Relaxed point defects in Mg2HgTe3 (Cc)

Each is one defect in a periodic cell, named by the atoms that it adds and removes. Nearby atoms may have rearranged, and its site needn't be the most stable one. Unless it was free, the lattice is the bulk crystal's, which may come from another functional.

One Mg vacancy (Hg10Mg19Te30), relaxed in r2SCAN+rVV10:
59
Lattice="-10.5812 0 7.4721 -9.2107 6.8543 -7.4803 -29.0026 0 -7.4884" pbc="T T T"
Mg -39.585 5.72 -11.339
Mg -31.563 5.703 -11.294
Te -36.973 5.608 -10.256
Te -28.983 5.664 -10.266
Te -32.917 3.511 -10.233
Mg -25.141 3.427 -7.657
Hg -44.903 5.836 -7.694
Hg -21.112 5.577 -7.524
Mg -32.826 3.383 -7.408
Hg -29.165 5.549 -7.354
Hg -36.931 5.661 -7.359
Te -26.869 1.167 -7.307
Hg -12.974 5.655 -7.158
Te -30.23 3.147 -6.581
Te -22.542 3.333 -6.566
Te -42.261 5.739 -6.592
Te -34.195 5.702 -6.616
Te -26.357 5.696 -6.566
Te -10.328 5.895 -6.561
Te -38.301 3.354 -6.435
Te -18.482 5.762 -6.432
Mg -30.361 3.415 -3.869
Hg -34.213 1.178 -3.838
Mg -14.378 3.309 -3.811
Mg -22.36 3.492 -3.799
Mg -6.512 3.454 -3.787
Mg -26.307 5.7 -3.79
Mg -34.188 5.825 -3.836
Hg -18.499 1.145 -3.718
Mg -38.109 3.42 -3.626
Mg -18.335 5.754 -3.618
Hg -26.433 1.139 -3.084
Te -15.654 5.616 -3.003
Te -23.65 1.158 -2.868
Te -35.45 3.559 -2.923
Te -31.581 5.72 -2.864
Te -31.574 1.147 -2.802
Te -15.787 1.144 -2.811
Te -7.773 1.153 -2.801
Te -27.763 3.541 -2.757
Te -19.774 3.505 -2.775
Te -11.804 3.45 -2.774
Te -23.74 5.626 -2.689
Te -39.021 1.163 -2.157
Mg -23.697 1.134 -0.057
Mg -31.692 1.129 -0.036
Mg -15.885 1.141 -0.032
Mg -7.955 1.138 -0.011
Mg -19.801 3.53 0.045
Mg -11.887 3.482 0.006
Mg -27.749 3.503 0.064
Te -13.196 1.145 0.841
Te -5.302 1.145 0.835
Te -29.063 1.181 0.905
Te -21.083 1.191 0.867
Te -25.095 3.339 0.885
Te -17.13 3.456 0.906
Hg -13.796 1.098 3.541
Hg -21.008 1.184 3.682
